Relaxed structures from a DFT study of gaseous N(OH); name: hydroxonitrogen

They can include metastable forms and fragments. An ion may have rearranged or come apart. Learned potentials proposed many of the starting structures.

The neutral form of N(OH) (1 H, 1 N and 1 O atoms, triplet), relaxed in ωB97X-D3(BJ):
3
pbc="F F F"
N 0.236 -0.33 0.945
O -0.374 -0.152 -0.207
H 0.138 0.482 -0.738

The cation of N(OH) (1 H, 1 N and 1 O atoms, charge +1, doublet), relaxed in ωB97X-D3(BJ):
3
pbc="F F F"
N 0.113 -0.378 0.903
O -0.312 -0.146 -0.162
H 0.199 0.524 -0.741

The anion of N(OH) (1 H, 1 N and 1 O atoms, charge -1, doublet), relaxed in ωB97X-D3(BJ):
3
pbc="F F F"
N 0.303 -0.319 0.995
O -0.416 -0.153 -0.243
H 0.112 0.472 -0.751
